Relaxed structures: Fm-3m GeTe(100) on F-43m AgI(100)

5 cells of GeTe(100) on 4 of AgI(100), with [031] along [01-1]; the film is strained by −2.0% and −2.0% in the plane and +0.1% along its normal. The learned potential PET-MAD placed the film on the substrate, for up to three pairs of terminations. DFT then relaxed up to 6 Å on each side of the interface, with the rest of the substrate held and the rest of the film rigid, and the same atoms of each slab alone.

The interface (24 Ag, 40 Ge, 24 I and 40 Te atoms), relaxed in r2SCAN+rVV10:
128
Lattice="0 9.2098 0 -9.2098 0 0 0 0 53.76" pbc="T T F"
I -0.005 2.928 6.55
I -4.61 7.533 6.55
I -4.616 2.31 6.719
I -0.011 6.915 6.719
Ag -0.034 0.338 7.223
Ag -4.639 4.943 7.223
Ag -7.055 2.163 8.205
Ag -2.179 2.174 8.201
Ag -6.784 6.778 8.201
Ag -2.45 6.768 8.205
I -2.315 4.547 9.928
I -6.898 4.552 9.926
I -6.92 9.152 9.928
I -2.293 9.157 9.926
Ag -4.605 0 11.574
Ag 0 0 11.574
Ag -4.605 4.605 11.574
Ag 0 4.605 11.574
I -4.605 2.302 13.202
I 0 2.302 13.202
I -4.605 6.907 13.202
I 0 6.907 13.202
Ag -6.907 2.302 14.83
Ag -2.302 2.302 14.83
Ag -6.907 6.907 14.83
Ag -2.302 6.907 14.83
I -6.907 0 16.458
I -2.302 0 16.458
I -6.907 4.605 16.458
I -2.302 4.605 16.458
Ag -4.605 0 18.086
Ag 0 0 18.086
Ag -4.605 4.605 18.086
Ag 0 4.605 18.086
I -0.027 2.313 19.691
I -9.114 6.902 19.725
I -4.537 6.909 19.705
I -4.658 2.294 19.77
Ag -2.202 6.395 21.313
Ag -2.335 1.856 21.357
Ag -6.957 2.788 21.392
Ag -6.836 7.357 21.385
I -7.762 0.415 22.911
I -2.578 8.733 22.919
I -1.864 4.157 22.985
I -6.192 5.065 22.957
Ag -5.246 8.633 23.474
Ag -8.483 3.566 23.737
Te -0.045 6.76 26.206
Te -1.873 1.262 26.292
Te -7.417 3.055 26.311
Te -3.745 4.938 26.314
Te -5.56 8.584 26.309
Ge -8.349 0.367 26.44
Ge -6.527 5.885 26.443
Ge -4.662 2.23 26.458
Ge -1.031 4.084 26.47
Ge -2.817 7.777 26.451
Ge -1.897 1.294 29.111
Ge -3.765 4.986 29.117
Ge -0.064 6.804 29.067
Te -8.329 0.318 29.25
Te -4.656 2.166 29.251
Ge -7.466 3.123 29.257
Te -0.979 4.017 29.286
Te -6.505 5.844 29.256
Te -2.806 7.698 29.251
Ge -5.585 8.646 29.254
Ge -8.342 0.335 32.279
Te -1.895 1.256 32.279
Ge -4.658 2.176 32.279
Te -7.421 3.098 32.279
Ge -0.974 4.019 32.279
Te -3.737 4.939 32.279
Ge -6.5 5.86 32.279
Te -0.053 6.781 32.279
Ge -2.816 7.702 32.279
Te -5.579 8.623 32.279
Te -8.342 0.335 35.255
Ge -1.895 1.256 35.255
Te -4.658 2.176 35.255
Ge -7.421 3.098 35.255
Te -0.974 4.019 35.255
Ge -3.737 4.939 35.255
Te -6.5 5.86 35.255
Ge -0.053 6.781 35.255
Te -2.816 7.702 35.255
Ge -5.579 8.623 35.255
Ge -8.342 0.335 38.231
Te -1.895 1.256 38.231
Ge -4.658 2.176 38.231
Te -7.421 3.098 38.231
Ge -0.974 4.019 38.231
Te -3.737 4.939 38.231
Ge -6.5 5.86 38.231
Te -0.053 6.781 38.231
Ge -2.816 7.702 38.231
Te -5.579 8.623 38.231
Te -8.342 0.335 41.208
Ge -1.895 1.256 41.208
Te -4.658 2.176 41.208
Ge -7.421 3.098 41.208
Te -0.974 4.019 41.208
Ge -3.737 4.939 41.208
Te -6.5 5.86 41.208
Ge -0.053 6.781 41.208
Te -2.816 7.702 41.208
Ge -5.579 8.623 41.208
Te -1.868 1.201 44.203
Te -7.394 3.043 44.203
Te -3.71 4.885 44.203
Te -0.026 6.727 44.203
Te -5.552 8.569 44.203
Ge -8.375 0.391 44.33
Ge -4.691 2.233 44.33
Ge -1.007 4.075 44.33
Ge -6.533 5.917 44.33
Ge -2.849 7.759 44.33
Ge -1.957 1.381 46.982
Ge -7.483 3.223 46.982
Ge -3.799 5.065 46.982
Ge -0.115 6.907 46.982
Ge -5.641 8.748 46.982
Te -8.305 0.253 47.189
Te -4.621 2.095 47.189
Te -0.937 3.937 47.189
Te -6.463 5.779 47.189
Te -2.779 7.621 47.189

The strained slab of Fm-3m GeTe(100) alone (40 Ge and 40 Te atoms), relaxed in r2SCAN+rVV10:
80
Lattice="0 9.2098 0 -9.2098 0 0 0 0 34.56" pbc="T T F"
Te -1.884 1.254 6.783
Te -7.411 3.094 6.783
Te -3.726 4.938 6.784
Te -0.043 6.778 6.784
Te -5.569 8.621 6.785
Ge -8.349 0.368 7.022
Ge -4.663 2.211 7.021
Ge -0.979 4.051 7.022
Ge -6.506 5.893 7.023
Ge -2.821 7.737 7.021
Ge -1.899 1.278 9.665
Ge -7.424 3.12 9.665
Ge -3.74 4.963 9.665
Ge -0.056 6.803 9.665
Ge -5.582 8.646 9.666
Te -8.334 0.338 9.804
Te -4.65 2.182 9.804
Te -0.966 4.022 9.804
Te -6.492 5.864 9.805
Te -2.808 7.707 9.804
Ge -8.338 0.346 12.817
Te -1.891 1.267 12.817
Ge -4.654 2.188 12.817
Te -7.417 3.109 12.817
Ge -0.97 4.03 12.817
Te -3.733 4.951 12.817
Ge -6.496 5.872 12.817
Te -0.049 6.793 12.817
Ge -2.812 7.713 12.817
Te -5.575 8.634 12.817
Te -8.338 0.346 15.793
Ge -1.891 1.267 15.793
Te -4.654 2.188 15.793
Ge -7.417 3.109 15.793
Te -0.97 4.03 15.793
Ge -3.733 4.951 15.793
Te -6.496 5.872 15.793
Ge -0.049 6.793 15.793
Te -2.812 7.713 15.793
Ge -5.575 8.634 15.793
Ge -8.338 0.346 18.77
Te -1.891 1.267 18.77
Ge -4.654 2.188 18.77
Te -7.417 3.109 18.77
Ge -0.97 4.03 18.77
Te -3.733 4.951 18.77
Ge -6.496 5.872 18.77
Te -0.049 6.793 18.77
Ge -2.812 7.713 18.77
Te -5.575 8.634 18.77
Te -8.338 0.346 21.746
Ge -1.891 1.267 21.746
Te -4.654 2.188 21.746
Ge -7.417 3.109 21.746
Te -0.97 4.03 21.746
Ge -3.733 4.951 21.746
Te -6.496 5.872 21.746
Ge -0.049 6.793 21.746
Te -2.812 7.713 21.746
Ge -5.575 8.634 21.746
Te -1.864 1.212 24.742
Te -7.39 3.054 24.742
Te -3.706 4.896 24.742
Te -0.022 6.738 24.742
Te -5.548 8.58 24.742
Ge -8.371 0.402 24.868
Ge -4.687 2.244 24.868
Ge -1.003 4.086 24.868
Ge -6.529 5.928 24.868
Ge -2.845 7.77 24.868
Ge -1.953 1.392 27.52
Ge -7.479 3.234 27.52
Ge -3.795 5.076 27.52
Ge -0.111 6.918 27.52
Ge -5.637 8.76 27.52
Te -8.301 0.264 27.727
Te -4.617 2.106 27.727
Te -0.933 3.948 27.727
Te -6.459 5.79 27.727
Te -2.775 7.632 27.727

The interface (24 Ag, 40 Ge, 24 I and 40 Te atoms), relaxed in r2SCAN+rVV10:
128
Lattice="0 9.2098 0 -9.2098 0 0 0 0 57.6" pbc="T T F"
I -4.606 2.317 6.631
I -0.002 6.922 6.631
Ag -6.093 2.304 8.88
Ag -3.118 2.318 8.88
Ag -7.723 6.923 8.88
Ag -1.488 6.909 8.88
I -6.908 0.013 10.296
I -2.306 0.01 10.281
I -6.911 4.615 10.281
I -2.303 4.618 10.296
Ag -0.009 0.016 11.963
Ag -9.203 4.588 11.964
Ag -4.614 4.621 11.963
Ag -4.598 9.193 11.964
I -4.605 2.302 13.588
I 0 2.302 13.588
I -4.605 6.907 13.588
I 0 6.907 13.588
Ag -6.907 2.302 15.216
Ag -2.302 2.302 15.216
Ag -6.907 6.907 15.216
Ag -2.302 6.907 15.216
I -6.907 0 16.844
I -2.302 0 16.844
I -6.907 4.605 16.844
I -2.302 4.605 16.844
Ag -4.605 0 18.472
Ag 0 0 18.472
Ag -4.605 4.605 18.472
Ag 0 4.605 18.472
I -4.605 2.302 20.1
I 0 2.302 20.1
I -4.605 6.907 20.1
I 0 6.907 20.1
Ag -6.896 2.171 21.719
Ag -2.304 2.285 21.743
Ag -6.908 6.752 21.711
Ag -2.29 6.855 21.738
I -6.877 4.486 23.317
I -6.967 9.084 23.281
I -2.389 9.174 23.43
I -2.269 4.575 23.471
Ag -0.085 0.73 24.732
Ag -9.205 3.647 24.762
Ag -4.581 5.383 24.771
Ag -4.66 8.314 24.777
I -8.244 2.131 26.779
I -5.53 6.821 26.847
Te -4.975 0.413 30.027
Te -6.807 4.099 30.047
Te -8.654 7.776 30.014
Te -1.302 2.243 30.082
Te -3.127 5.927 30.052
Ge -7.751 1.356 30.266
Ge -4.064 3.196 30.292
Ge -0.38 5.039 30.28
Ge -5.895 6.888 30.268
Ge -2.225 8.718 30.283
Ge -4.968 0.406 32.893
Ge -1.287 2.244 32.915
Ge -6.805 4.093 32.903
Ge -3.12 5.928 32.904
Ge -8.646 7.774 32.889
Te -7.719 1.312 33.04
Te -5.875 6.84 33.047
Te -4.037 3.15 33.061
Te -0.35 4.995 33.05
Te -2.194 8.675 33.052
Te -4.963 0.394 36.058
Ge -7.726 1.315 36.058
Te -1.279 2.236 36.058
Ge -4.042 3.157 36.058
Te -6.804 4.078 36.058
Ge -0.358 4.999 36.058
Te -3.121 5.92 36.058
Ge -5.883 6.841 36.058
Te -8.646 7.761 36.058
Ge -2.2 8.682 36.058
Ge -4.963 0.394 39.034
Te -7.726 1.315 39.034
Ge -1.279 2.236 39.034
Te -4.042 3.157 39.034
Ge -6.804 4.078 39.034
Te -0.358 4.999 39.034
Ge -3.121 5.92 39.034
Te -5.883 6.841 39.034
Ge -8.646 7.761 39.034
Te -2.2 8.682 39.034
Te -4.963 0.394 42.01
Ge -7.726 1.315 42.01
Te -1.279 2.236 42.01
Ge -4.042 3.157 42.01
Te -6.804 4.078 42.01
Ge -0.358 4.999 42.01
Te -3.121 5.92 42.01
Ge -5.883 6.841 42.01
Te -8.646 7.761 42.01
Ge -2.2 8.682 42.01
Ge -4.963 0.394 44.986
Te -7.726 1.315 44.986
Ge -1.279 2.236 44.986
Te -4.042 3.157 44.986
Ge -6.804 4.078 44.986
Te -0.358 4.999 44.986
Ge -3.121 5.92 44.986
Te -5.883 6.841 44.986
Ge -8.646 7.761 44.986
Te -2.2 8.682 44.986
Te -4.935 0.339 47.982
Te -1.251 2.181 47.982
Te -6.777 4.023 47.982
Te -3.093 5.865 47.982
Te -8.619 7.707 47.982
Ge -7.758 1.371 48.108
Ge -4.074 3.213 48.108
Ge -0.391 5.055 48.108
Ge -5.916 6.897 48.108
Ge -2.232 8.739 48.108
Ge -5.024 0.519 50.76
Ge -1.34 2.361 50.76
Ge -6.866 4.203 50.76
Ge -3.182 6.045 50.76
Ge -8.708 7.887 50.76
Te -7.689 1.234 50.967
Te -4.005 3.075 50.967
Te -0.321 4.917 50.967
Te -5.847 6.759 50.967
Te -2.163 8.601 50.967
